Relaxed point defects in BaSnTeO6 (P312)

Each is one defect in a periodic cell, named by the atoms that it adds and removes. Nearby atoms may have rearranged, and its site needn't be the most stable one. Unless it was free, the lattice is the bulk crystal's, which may come from another functional.

Sn in place of one Ba atom (Ba7O48Sn9Te8, charge +2), loosely relaxed in r2SCAN:
72
Lattice="-5.3519 -9.2697 0 -10.7037 0 0 0 0 -11.5556" pbc="T T T"
Ba -10.803 -9.241 -11.52
Ba -2.79 -4.813 -11.502
Ba -7.934 -4.707 -11.52
O -11.685 -1.714 -10.129
O -11.304 -4.522 -9.864
O -9.13 -2.868 -9.914
O -13.98 -9.158 -9.828
O -8.711 -9.144 -9.843
O -11.827 -7.487 -9.807
O -6.479 -7.545 -9.816
O -8.988 -6.42 -9.779
O -5.939 -4.582 -9.807
O -3.783 -2.917 -9.817
O -6.283 -1.859 -9.834
O -14.317 -6.422 -9.715
Te -10.63 -3.115 -8.769
Sn -8.006 -1.51 -8.76
Sn -2.767 -1.49 -8.766
Te -13.386 -7.734 -8.676
Te -8.028 -7.713 -8.708
Sn -10.712 -6.19 -8.681
Sn -5.363 -6.23 -8.678
Te -5.367 -3.124 -8.692
O -12.254 -2.822 -7.825
O -9.781 -1.788 -7.691
O -12.739 -9.195 -7.576
O -7.415 -9.211 -7.624
O -9.595 -7.544 -7.576
O -10.083 -4.518 -7.6
O -6.973 -2.912 -7.628
O -4.419 -1.846 -7.581
O -14.944 -7.556 -7.536
O -12.413 -6.474 -7.548
O -7.078 -6.487 -7.543
O -4.779 -4.563 -7.546
Ba -2.702 -4.651 -5.861
Ba -10.72 -9.251 -5.824
Ba -7.968 -4.627 -5.828
Ba -10.701 0.001 -5.838
O -14.002 -9.182 -4.002
O -11.777 -7.53 -3.991
O -14.296 -6.435 -4.004
O -5.991 -4.607 -3.973
O -6.288 -1.871 -4.024
O -6.436 -7.607 -3.935
O -8.952 -6.418 -3.946
O -11.396 -4.531 -3.915
O -3.769 -2.984 -3.938
O -9.159 -2.831 -3.879
O -11.711 -1.838 -3.867
O -8.636 -9.163 -3.83
Te -13.365 -7.715 -2.888
Sn -5.297 -6.218 -2.855
Te -10.717 -3.116 -2.853
Te -5.399 -3.143 -2.871
Sn -2.779 -1.587 -2.851
Sn -7.967 -1.485 -2.884
Te -7.997 -7.655 -2.842
Sn -10.695 -6.202 -2.848
O -12.684 -9.168 -1.814
O -14.917 -7.571 -1.772
O -12.397 -6.466 -1.755
O -6.988 -2.908 -1.785
O -4.465 -1.843 -1.755
O -9.53 -7.53 -1.707
O -7.026 -6.479 -1.731
O -4.778 -4.558 -1.729
O -10.087 -4.51 -1.727
O -9.85 -1.715 -1.635
O -1.961 -0.063 -1.569
O -12.217 -2.729 -1.499
Sn -0.652 -1.09 -0.419

Sn in place of one Te atom (Ba8O48Sn9Te7, charge -2), loosely relaxed in r2SCAN:
72
Lattice="-5.3519 -9.2697 0 -10.7037 0 0 0 0 -11.5556" pbc="T T T"
Ba -15.971 -9.228 -11.479
Ba -10.781 -9.221 -11.479
Ba -13.387 -4.732 -11.479
Ba -8.028 -4.638 -11.505
O -11.727 -7.432 -9.89
O -3.762 -6.444 -9.89
O -8.602 -0.04 -9.886
O -8.676 -9.186 -9.769
O -6.487 -7.551 -9.791
O -8.958 -6.434 -9.766
O -11.324 -4.517 -9.792
O -6.008 -4.542 -9.766
O -9.119 -2.936 -9.764
O -3.766 -2.921 -9.771
O -11.642 -1.802 -9.769
O -6.275 -1.842 -9.788
Sn -13.381 -7.728 -8.671
Te -8.031 -7.718 -8.668
Sn -10.727 -6.193 -8.67
Sn -5.334 -6.196 -8.67
Te -10.695 -3.097 -8.668
Te -5.359 -3.098 -8.668
Sn -8.025 -1.525 -8.667
Sn -2.675 -1.547 -8.668
O -7.385 -9.185 -7.564
O -7.103 -6.435 -7.571
O -10.05 -4.543 -7.571
O -12.287 -2.92 -7.565
O -6.933 -2.936 -7.568
O -4.409 -1.809 -7.563
O -9.577 -7.55 -7.547
O -4.335 -7.44 -7.456
O -12.304 -6.437 -7.456
O -4.73 -4.523 -7.548
O -9.775 -1.845 -7.544
O -7.45 -0.036 -7.453
Ba -15.981 -9.221 -5.857
Ba -10.785 -9.234 -5.858
Ba -13.372 -4.726 -5.858
Ba -8.03 -4.637 -5.83
O -14.001 -9.184 -3.999
O -8.671 -9.182 -3.995
O -11.807 -7.536 -3.999
O -6.454 -7.542 -4.003
O -14.332 -6.461 -4
O -8.97 -6.452 -3.999
O -11.33 -4.548 -4.003
O -5.986 -4.545 -4
O -9.129 -2.913 -3.998
O -3.772 -2.921 -3.996
O -11.643 -1.809 -3.995
O -6.3 -1.821 -4.002
Te -13.379 -7.727 -2.892
Te -8.028 -7.734 -2.89
Sn -10.698 -6.179 -2.891
Sn -5.359 -6.179 -2.892
Te -10.71 -3.089 -2.889
Te -5.347 -3.089 -2.89
Sn -8.028 -1.554 -2.89
Sn -2.677 -1.548 -2.889
O -12.759 -9.183 -1.784
O -7.385 -9.182 -1.785
O -14.952 -7.536 -1.785
O -9.602 -7.541 -1.778
O -12.429 -6.46 -1.786
O -7.085 -6.453 -1.781
O -10.07 -4.546 -1.781
O -4.726 -4.549 -1.779
O -12.285 -2.922 -1.784
O -6.927 -2.913 -1.78
O -9.756 -1.822 -1.777
O -4.414 -1.809 -1.784

Sn in place of one Te atom (Ba8O48Sn9Te7, charge -1, atomic moments summing to 0.9 μB), loosely relaxed in r2SCAN:
72
Lattice="-5.3519 -9.2697 0 -10.7037 0 0 0 0 -11.5556" pbc="T T T"
Ba -16.007 -9.253 -11.515
Ba -10.747 -9.25 -11.519
Ba -13.383 -4.676 -11.517
Ba -8.031 -4.636 -11.535
O -11.714 -7.444 -9.851
O -3.755 -6.446 -9.867
O -8.607 -0.035 -9.877
O -8.676 -9.185 -9.771
O -6.479 -7.552 -9.784
O -8.95 -6.435 -9.769
O -11.328 -4.521 -9.786
O -6.007 -4.536 -9.771
O -9.13 -2.937 -9.773
O -3.774 -2.915 -9.774
O -11.651 -1.806 -9.773
O -6.285 -1.834 -9.784
Sn -13.377 -7.739 -8.673
Te -8.032 -7.725 -8.668
Sn -10.69 -6.163 -8.664
Sn -5.368 -6.178 -8.67
Te -10.704 -3.088 -8.668
Te -5.356 -3.092 -8.667
Sn -8.037 -1.556 -8.671
Sn -2.68 -1.547 -8.668
O -7.394 -9.185 -7.561
O -7.103 -6.442 -7.563
O -10.048 -4.527 -7.562
O -4.729 -4.53 -7.555
O -12.289 -2.916 -7.563
O -6.932 -2.936 -7.566
O -9.777 -1.831 -7.55
O -4.41 -1.813 -7.56
O -9.581 -7.542 -7.546
O -4.328 -7.45 -7.482
O -12.302 -6.446 -7.478
O -7.434 -0.039 -7.469
Ba -16.026 -9.249 -5.818
Ba -10.734 -9.247 -5.814
Ba -13.367 -4.695 -5.829
Ba -8.032 -4.635 -5.802
O -14.003 -9.183 -4.003
O -8.661 -9.183 -3.997
O -11.808 -7.536 -4
O -6.456 -7.541 -4.001
O -14.331 -6.461 -4.003
O -8.973 -6.456 -3.999
O -11.329 -4.549 -4.003
O -5.98 -4.547 -4.002
O -9.13 -2.91 -4.001
O -3.771 -2.918 -4.001
O -11.647 -1.816 -4
O -6.299 -1.823 -4.004
Te -13.38 -7.727 -2.892
Te -8.028 -7.733 -2.888
Sn -10.701 -6.181 -2.89
Sn -5.355 -6.18 -2.891
Te -10.708 -3.091 -2.891
Te -5.347 -3.09 -2.892
Sn -8.028 -1.551 -2.892
Sn -2.675 -1.548 -2.89
O -12.758 -9.184 -1.783
O -7.391 -9.184 -1.78
O -14.951 -7.536 -1.781
O -9.601 -7.541 -1.775
O -12.43 -6.461 -1.78
O -7.082 -6.456 -1.779
O -10.076 -4.547 -1.78
O -4.726 -4.548 -1.78
O -12.282 -2.915 -1.782
O -6.925 -2.909 -1.782
O -9.756 -1.824 -1.78
O -4.408 -1.815 -1.784
